Relaxed structures from a DFT study of NiSi (Pnma); MnP-type structure, axes b < a < c, in compression along [001]

They can include metastable forms, forms that only their symmetry keeps from distorting, and reference structures, such as a clean host or a free molecule. Many lattices were held, and may come from another functional.

The crystal (NiSi), relaxed in r2SCAN with its compressive strain held at 0.8% and its other strains free:
{"group": "Pnma", "cell": {"a": 5.105, "b": 3.366, "c": 5.516}, "sites": [["Ni", "4c", 0.0082, 0.25, 0.1882], ["Si", "4c", 0.1782, 0.25, 0.5854]]}

The crystal (NiSi), relaxed in r2SCAN with its compressive strain held at 2% and its other strains free:
{"group": "Pnma", "cell": {"a": 5.101, "b": 3.394, "c": 5.45}, "sites": [["Ni", "4c", 0.0087, 0.25, 0.1874], ["Si", "4c", 0.1776, 0.25, 0.5881]]}

The crystal (NiSi), relaxed in r2SCAN with its compressive strain held at 4% and its other strains free:
{"group": "Pnma", "cell": {"a": 5.095, "b": 3.441, "c": 5.338}, "sites": [["Ni", "4c", 0.0096, 0.25, 0.1859], ["Si", "4c", 0.1764, 0.25, 0.5932]]}

The crystal (NiSi), relaxed in r2SCAN with its compressive strain held at 6% and its other strains free:
{"group": "Pnma", "cell": {"a": 5.1, "b": 3.484, "c": 5.227}, "sites": [["Ni", "4c", 0.0105, 0.25, 0.3155], ["Si", "4c", 0.1753, 0.25, 0.9016]]}

The crystal (NiSi), relaxed in r2SCAN with its compressive strain held at 10% and its other strains free:
{"group": "Pnma", "cell": {"a": 5.097, "b": 3.6, "c": 5.005}, "sites": [["Ni", "4c", 0.0138, 0.75, 0.3186], ["Si", "4c", 0.1725, 0.75, 0.8872]]}

The crystal (NiSi), relaxed in r2SCAN with its compressive strain held at 9% and its other strains free:
{"group": "Pnma", "cell": {"a": 5.101, "b": 3.568, "c": 5.06}, "sites": [["Ni", "4c", 0.0126, 0.25, 0.1825], ["Si", "4c", 0.1735, 0.25, 0.6087]]}

The crystal (NiSi), relaxed in r2SCAN with its compressive strain held at 8% and its other strains free:
{"group": "Pnma", "cell": {"a": 5.103, "b": 3.536, "c": 5.116}, "sites": [["Ni", "4c", 0.0117, 0.25, 0.3167], ["Si", "4c", 0.1742, 0.25, 0.8952]]}

The crystal (NiSi), relaxed in PBEsol with its compressive strain held at 0.8% and its other strains free:
{"group": "Pnma", "cell": {"a": 5.1, "b": 3.382, "c": 5.469}, "sites": [["Ni", "4c", 0.0098, 0.75, 0.3136], ["Si", "4c", 0.1783, 0.75, 0.9111]]}

The crystal (NiSi), relaxed in PBEsol with its compressive strain held at 2% and its other strains free:
{"group": "Pnma", "cell": {"a": 5.093, "b": 3.412, "c": 5.403}, "sites": [["Ni", "4c", 0.0106, 0.75, 0.6856], ["Si", "4c", 0.1776, 0.75, 0.0919]]}

The crystal (NiSi), relaxed in PBEsol with its compressive strain held at 4% and its other strains free:
{"group": "Pnma", "cell": {"a": 5.09, "b": 3.461, "c": 5.293}, "sites": [["Ni", "4c", 0.0117, 0.25, 0.6842], ["Si", "4c", 0.1764, 0.25, 0.0972]]}

The crystal (NiSi), relaxed in PBEsol with its compressive strain held at 6% and its other strains free:
{"group": "Pnma", "cell": {"a": 5.094, "b": 3.507, "c": 5.183}, "sites": [["Ni", "4c", 0.0129, 0.25, 0.317], ["Si", "4c", 0.1754, 0.25, 0.8972]]}

The crystal (NiSi), relaxed in PBEsol with its compressive strain held at 8% and its other strains free:
{"group": "Pnma", "cell": {"a": 5.091, "b": 3.568, "c": 5.072}, "sites": [["Ni", "4c", 0.0145, 0.25, 0.3183], ["Si", "4c", 0.1741, 0.25, 0.89]]}

The crystal (NiSi), relaxed in PBEsol with its compressive strain held at 10% and its other strains free:
{"group": "Pnma", "cell": {"a": 5.083, "b": 3.631, "c": 4.962}, "sites": [["Ni", "4c", 0.0168, 0.25, 0.3204], ["Si", "4c", 0.1721, 0.25, 0.882]]}

The crystal (NiSi), relaxed in PBEsol with its compressive strain held at 12% and its other strains free:
{"group": "Pnma", "cell": {"a": 5.082, "b": 3.686, "c": 4.852}, "sites": [["Ni", "4c", 0.0192, 0.25, 0.8228], ["Si", "4c", 0.17, 0.25, 0.3746]]}

The crystal (NiSi), relaxed in PBEsol with its compressive strain held at 9% and its other strains free:
{"group": "Pnma", "cell": {"a": 5.086, "b": 3.601, "c": 5.017}, "sites": [["Ni", "4c", 0.0157, 0.25, 0.3193], ["Si", "4c", 0.1731, 0.25, 0.8858]]}

The crystal (NiSi), relaxed in PBEsol with its compressive strain held at 8.5% and its other strains free:
{"group": "Pnma", "cell": {"a": 5.089, "b": 3.585, "c": 5.045}, "sites": [["Ni", "4c", 0.0151, 0.25, 0.8188], ["Si", "4c", 0.1736, 0.25, 0.3879]]}

The crystal (NiSi), relaxed in PBEsol with its compressive strain held at 7.35% and its other strains free:
{"group": "Pnma", "cell": {"a": 5.094, "b": 3.547, "c": 5.108}, "sites": [["Ni", "4c", 0.0139, 0.25, 0.6821], ["Si", "4c", 0.1745, 0.25, 0.1075]]}

The crystal (NiSi), relaxed in RPBE with its compressive strain held at 0.8% and its other strains free:
{"group": "Pnma", "cell": {"a": 5.208, "b": 3.396, "c": 5.622}, "sites": [["Ni", "4c", 0.0082, 0.25, 0.3121], ["Si", "4c", 0.178, 0.25, 0.9157]]}

The crystal (NiSi), relaxed in RPBE with its compressive strain held at 2% and its other strains free:
{"group": "Pnma", "cell": {"a": 5.198, "b": 3.428, "c": 5.554}, "sites": [["Ni", "4c", 0.0089, 0.25, 0.6871], ["Si", "4c", 0.1774, 0.25, 0.0872]]}

The crystal (NiSi), relaxed in RPBE with its compressive strain held at 4% and its other strains free:
{"group": "Pnma", "cell": {"a": 5.187, "b": 3.482, "c": 5.441}, "sites": [["Ni", "4c", 0.01, 0.25, 0.6859], ["Si", "4c", 0.1765, 0.25, 0.0924]]}

The crystal (NiSi), relaxed in RPBE with its compressive strain held at 6% and its other strains free:
{"group": "Pnma", "cell": {"a": 5.188, "b": 3.531, "c": 5.327}, "sites": [["Ni", "4c", 0.0111, 0.25, 0.3152], ["Si", "4c", 0.1756, 0.25, 0.9021]]}

The crystal (NiSi), relaxed in RPBE with its compressive strain held at 8% and its other strains free:
{"group": "Pnma", "cell": {"a": 5.191, "b": 3.584, "c": 5.214}, "sites": [["Ni", "4c", 0.0121, 0.25, 0.6836], ["Si", "4c", 0.1746, 0.25, 0.1043]]}

The crystal (NiSi), relaxed in RPBE with its compressive strain held at 10% and its other strains free:
{"group": "Pnma", "cell": {"a": 5.185, "b": 3.65, "c": 5.101}, "sites": [["Ni", "4c", 0.014, 0.25, 0.1823], ["Si", "4c", 0.1732, 0.25, 0.6122]]}

The crystal (NiSi), relaxed in RPBE with its compressive strain held at 12% and its other strains free:
{"group": "Pnma", "cell": {"a": 5.181, "b": 3.71, "c": 4.987}, "sites": [["Ni", "4c", 0.0161, 0.25, 0.6801], ["Si", "4c", 0.1712, 0.25, 0.12]]}

The crystal (NiSi), relaxed in RPBE with its compressive strain held at 9% and its other strains free:
{"group": "Pnma", "cell": {"a": 5.189, "b": 3.616, "c": 5.157}, "sites": [["Ni", "4c", 0.013, 0.75, 0.1829], ["Si", "4c", 0.1739, 0.75, 0.6081]]}

The crystal (NiSi), relaxed in RPBE with its compressive strain held at 9.5% and its other strains free:
{"group": "Pnma", "cell": {"a": 5.188, "b": 3.633, "c": 5.129}, "sites": [["Ni", "4c", 0.0135, 0.75, 0.8175], ["Si", "4c", 0.1735, 0.75, 0.3899]]}

The crystal (NiSi), relaxed in RPBE with its compressive strain held at 14% and its other strains free:
{"group": "Pnma", "cell": {"a": 5.178, "b": 3.77, "c": 4.874}, "sites": [["Ni", "4c", 0.0186, 0.25, 0.6773], ["Si", "4c", 0.1687, 0.25, 0.1278]]}

The crystal (NiSi), relaxed in RPBE with its compressive strain held at 11% and its other strains free:
{"group": "Pnma", "cell": {"a": 5.182, "b": 3.681, "c": 5.044}, "sites": [["Ni", "4c", 0.015, 0.25, 0.6812], ["Si", "4c", 0.1722, 0.25, 0.1163]]}

The crystal (NiSi), relaxed in RPBE with its compressive strain held at 16% and its other strains free:
{"group": "Pnma", "cell": {"a": 5.185, "b": 3.836, "c": 4.761}, "sites": [["Ni", "4c", 0.0206, 0.25, 0.8258], ["Si", "4c", 0.1667, 0.25, 0.3644]]}

The crystal (NiSi), relaxed in RPBE with its compressive strain held at 18% and its other strains free:
{"group": "Pnma", "cell": {"a": 5.196, "b": 3.896, "c": 4.647}, "sites": [["Ni", "4c", 0.022, 0.25, 0.6708], ["Si", "4c", 0.1654, 0.25, 0.142]]}

The crystal (NiSi), relaxed in RPBE with its compressive strain held at 15% and its other strains free:
{"group": "Pnma", "cell": {"a": 5.182, "b": 3.802, "c": 4.817}, "sites": [["Ni", "4c", 0.0195, 0.25, 0.3242], ["Si", "4c", 0.1678, 0.25, 0.8684]]}

The crystal (NiSi), relaxed in RPBE with its compressive strain held at 15.5% and its other strains free:
{"group": "Pnma", "cell": {"a": 5.182, "b": 3.818, "c": 4.789}, "sites": [["Ni", "4c", 0.0201, 0.25, 0.675], ["Si", "4c", 0.1673, 0.25, 0.1336]]}

The crystal (NiSi), relaxed in RPBE with its compressive strain held at 20% and its other strains free:
{"group": "Pnma", "cell": {"a": 5.216, "b": 3.958, "c": 4.534}, "sites": [["Ni", "4c", 0.0218, 0.75, 0.6677], ["Si", "4c", 0.1654, 0.75, 0.1473]]}

The crystal (NiSi), relaxed in RPBE with its compressive strain held at 22% and its other strains free:
{"group": "Pnma", "cell": {"a": 5.187, "b": 4.114, "c": 4.42}, "sites": [["Ni", "4c", 0.0145, 0.25, 0.6602], ["Si", "4c", 0.1562, 0.25, 0.15]]}

The crystal (NiSi), relaxed in RPBE with its compressive strain held at 21% and its other strains free:
{"group": "Pnma", "cell": {"a": 5.222, "b": 4.006, "c": 4.477}, "sites": [["Ni", "4c", 0.0198, 0.75, 0.1653], ["Si", "4c", 0.1638, 0.75, 0.6492]]}

The crystal (NiSi), relaxed in RPBE with its compressive strain held at 24% and its other strains free:
{"group": "Pnma", "cell": {"a": 5.189, "b": 4.259, "c": 4.307}, "sites": [["Ni", "4c", 0.0041, 0.25, 0.654], ["Si", "4c", 0.1467, 0.25, 0.1509]]}

The crystal (NiSi), relaxed in RPBE with its compressive strain held at 23% and its other strains free:
{"group": "Pnma", "cell": {"a": 5.164, "b": 4.217, "c": 4.364}, "sites": [["Ni", "4c", 0.0088, 0.25, 0.655], ["Si", "4c", 0.1483, 0.25, 0.1498]]}

The crystal (NiSi), relaxed in RPBE with its compressive strain held at 22.5% and its other strains free:
{"group": "Pnma", "cell": {"a": 5.172, "b": 4.172, "c": 4.392}, "sites": [["Ni", "4c", 0.0112, 0.25, 0.1571], ["Si", "4c", 0.1513, 0.25, 0.6495]]}

The crystal (NiSi), relaxed in RPBE with its compressive strain held at 26.5% and its other strains free:
{"group": "Pnma", "cell": {"a": 5.295, "b": 4.361, "c": 4.165}, "sites": [["Ni", "4c", 0.0064, 0.75, 0.8448], ["Si", "4c", 0.1477, 0.25, 0.6575]]}

The crystal (NiSi), relaxed in RPBE with its compressive strain held at 26% and its other strains free:
{"group": "Pnma", "cell": {"a": 5.268, "b": 4.338, "c": 4.194}, "sites": [["Ni", "4c", 0.0034, 0.25, 0.8453], ["Si", "4c", 0.148, 0.75, 0.6561]]}

The crystal (NiSi), relaxed in RPBE with its compressive strain held at 21.5% and its other strains free:
{"group": "Pnma", "cell": {"a": 5.21, "b": 4.055, "c": 4.449}, "sites": [["Ni", "4c", 0.0175, 0.25, 0.6627], ["Si", "4c", 0.1606, 0.25, 0.1496]]}
